Relaxed structures: Cmc21 Zn2PN3(100) on P3221 SiO2(10-10)

1 cell of Zn2PN3(100) on 1 of SiO2(10-10), with [001] along [1-210]; the film is strained by −0.9% and −1.0% in the plane and +0.8% along its normal. The learned potential PET-MAD placed the film on the substrate, for up to three pairs of terminations. DFT then relaxed up to 6 Å on each side of the interface, with the rest of the substrate held and the rest of the film rigid, and the same atoms of each slab alone.

The interface (24 N, 30 O, 8 P, 15 Si and 16 Zn atoms), relaxed in r2SCAN+rVV10:
93
Lattice="4.874 0 0 0 5.3827 0 0 0 53.76" pbc="T T F"
O 4.473 4.505 7.404
Si 4.843 3.753 8.656
O 4.135 2.419 9.198
O 1.075 4.196 9.751
O 2.128 1.178 10.342
Si 3.595 1.794 10.587
Si 1.16 5.38 10.863
O 4.555 0.599 11.094
O 3.562 2.972 11.69
O 1.696 4.76 12.247
Si 2.619 3.579 12.85
O 1.676 2.396 13.414
O 3.544 4.193 14.015
O 4.529 1.19 14.583
Si 1.132 1.794 14.809
Si 3.569 0 15.109
O 2.092 0.604 15.335
O 1.107 2.984 15.903
O 4.112 4.779 16.501
Si 0.173 3.588 17.07
O 4.112 2.398 17.638
O 1.107 4.193 18.236
O 2.092 1.19 18.804
Si 3.569 1.794 19.03
Si 1.132 0 19.33
O 4.529 0.604 19.556
O 3.544 2.984 20.124
O 1.675 4.779 20.722
Si 2.61 3.588 21.291
O 1.675 2.398 21.859
O 3.544 4.193 22.457
O 4.529 1.19 23.025
Si 1.132 1.794 23.251
Si 3.565 0.001 23.544
O 2.085 0.593 23.745
O 1.105 2.962 24.392
O 4.078 4.721 24.921
Si 0 3.436 25.481
O 3.949 2.132 25.747
O 2.041 0.582 26.742
O 0.554 3.888 26.935
Si 3.26 1.601 27.112
Si 0.981 5.251 27.71
O 4.402 0.639 27.898
O 2.644 2.785 27.937
Zn 1.352 2.825 29.317
N 1.655 5.019 29.312
Zn 3.603 4.577 29.371
N 4.409 2.924 29.825
P 1.332 0.288 30.831
N 4.545 0.481 30.906
N 2.151 1.754 30.904
P 3.858 2.017 30.985
N 1.8 4.78 32.084
N 4.185 2.68 32.415
Zn 3.772 4.619 32.431
Zn 1.302 2.882 32.467
Zn 1.322 0.134 33.979
Zn 3.735 1.868 34.112
N 1.756 2.06 34.236
N 4.215 5.34 34.237
P 1.36 2.827 35.593
N 4.54 3.054 35.591
N 2.102 4.352 35.595
P 3.797 4.579 35.593
N 1.761 2.051 36.941
N 4.201 5.356 36.94
Zn 1.312 0.129 37.147
Zn 3.745 1.895 37.147
Zn 1.31 2.823 38.729
Zn 3.748 4.584 38.728
N 4.199 2.663 38.934
N 1.765 4.743 38.936
P 1.36 0.136 40.283
N 4.54 0.363 40.281
N 2.102 1.661 40.285
P 3.797 1.888 40.283
N 4.201 2.665 41.63
N 1.761 4.743 41.631
Zn 1.314 2.823 41.848
Zn 3.748 4.583 41.847
Zn 1.306 0.141 43.395
Zn 3.744 1.885 43.395
N 1.76 2.067 43.632
N 4.195 5.34 43.63
P 1.361 2.827 45.007
N 4.53 3.054 44.982
N 2.093 4.356 44.983
P 3.798 4.582 45.008
Zn 1.216 0.24 46.3
Zn 3.649 1.786 46.297
N 1.756 2.087 46.372
N 4.196 5.322 46.373

The strained slab of Cmc21 Zn2PN3(100) alone (24 N, 8 P and 16 Zn atoms), relaxed in r2SCAN+rVV10:
48
Lattice="4.874 0 0 0 5.3827 0 0 0 30.24" pbc="T T F"
N 4.189 2.616 6.682
Zn 1.216 2.908 6.746
Zn 3.653 4.47 6.746
N 1.753 4.761 6.682
P 1.361 0.124 8.044
P 3.798 1.87 8.044
N 4.535 0.346 8.076
N 2.097 1.648 8.075
N 4.195 2.626 9.427
N 1.758 4.752 9.428
Zn 1.302 2.823 9.655
Zn 3.739 4.555 9.655
Zn 1.305 0.125 11.214
Zn 3.742 1.87 11.212
N 1.761 2.047 11.422
N 4.197 5.331 11.422
P 1.351 2.813 12.775
N 4.531 3.04 12.773
N 2.093 4.338 12.777
P 3.788 4.565 12.775
N 1.752 2.037 14.123
N 4.192 5.342 14.122
Zn 1.302 0.114 14.329
Zn 3.736 1.881 14.329
Zn 1.301 2.809 15.911
Zn 3.738 4.569 15.91
N 4.19 2.648 16.116
N 1.756 4.728 16.118
P 1.351 0.121 17.465
N 4.531 0.348 17.463
N 2.093 1.647 17.467
P 3.788 1.873 17.465
N 4.192 2.65 18.812
N 1.752 4.728 18.813
Zn 1.304 2.809 19.03
Zn 3.739 4.569 19.029
Zn 1.297 0.126 20.577
Zn 3.734 1.87 20.577
N 1.751 2.052 20.814
N 4.186 5.326 20.812
P 1.351 2.812 22.189
N 4.521 3.039 22.164
N 2.084 4.341 22.165
P 3.789 4.568 22.19
Zn 1.206 0.225 23.482
Zn 3.64 1.772 23.479
N 1.747 2.073 23.554
N 4.186 5.308 23.555

The interface (24 N, 30 O, 8 P, 15 Si and 16 Zn atoms), relaxed in r2SCAN+rVV10:
93
Lattice="4.874 0 0 0 5.3827 0 0 0 51.2" pbc="T T F"
O 0.984 3.945 6.545
O 2.753 0.761 6.783
Si 1.468 5.165 7.334
O 0.406 1.032 7.641
Si 3.839 1.584 7.552
O 3.558 2.802 8.496
O 1.97 4.863 8.898
Si 2.636 3.586 9.594
O 1.626 2.469 10.169
O 3.572 4.16 10.78
O 4.532 1.18 11.303
Si 1.129 1.802 11.548
Si 3.569 0 11.849
O 2.092 0.604 12.075
O 1.107 2.984 12.643
O 4.112 4.779 13.241
Si 0.173 3.588 13.809
O 4.112 2.398 14.378
O 1.107 4.193 14.976
O 2.092 1.19 15.544
Si 3.569 1.794 15.77
Si 1.132 0 16.07
O 4.529 0.604 16.296
O 3.544 2.984 16.864
O 1.675 4.779 17.462
Si 2.61 3.588 18.03
O 1.675 2.398 18.599
O 3.544 4.193 19.197
O 4.529 1.19 19.765
Si 1.132 1.794 19.991
Si 3.569 0 20.291
O 2.092 0.604 20.517
O 1.107 2.984 21.085
O 4.125 4.785 21.681
Si 0.131 3.549 22.24
O 4.013 2.37 22.719
O 1.005 4.071 23.492
O 1.953 1.079 23.681
Si 3.396 1.713 24.049
Si 1.005 0.015 24.419
O 4.361 0.521 24.581
O 3.074 2.834 25.162
O 1.744 4.965 25.865
O 0.544 2.585 25.975
Si 1.911 3.319 26.158
Zn 4.393 2.467 27.591
Zn 1.834 0.787 27.661
N 2.441 2.824 27.764
N 4.788 0.601 27.905
P 1.963 3.514 29.2
N 0.285 3.671 29.195
N 2.696 5.01 29.204
P 4.413 5.213 29.213
N 2.401 2.663 30.483
N 4.803 0.533 30.618
Zn 4.379 2.467 30.729
Zn 1.906 0.75 30.773
Zn 1.927 3.402 32.316
Zn 4.356 5.139 32.363
N 4.819 3.219 32.531
N 2.375 5.327 32.534
P 1.97 0.709 33.889
N 0.276 0.935 33.887
N 2.712 2.234 33.891
P 4.408 2.461 33.889
N 4.811 3.237 35.236
N 2.371 5.315 35.237
Zn 1.921 3.393 35.443
Zn 4.355 5.159 35.442
Zn 1.92 0.704 37.025
Zn 4.357 2.465 37.024
N 4.809 0.544 37.23
N 2.375 2.624 37.231
P 1.97 3.4 38.578
N 0.276 3.627 38.577
N 2.712 4.925 38.581
P 4.408 5.152 38.579
N 4.811 0.546 39.926
N 2.371 2.624 39.927
Zn 1.924 0.705 40.144
Zn 4.358 2.464 40.143
Zn 1.916 3.405 41.691
Zn 4.354 5.149 41.691
N 4.805 3.221 41.926
N 2.37 5.331 41.928
P 1.971 0.708 43.303
N 0.266 0.935 43.278
N 2.703 2.237 43.279
P 4.408 2.463 43.304
Zn 1.826 3.504 44.596
Zn 4.259 5.051 44.593
N 4.806 3.204 44.668
N 2.366 5.352 44.668
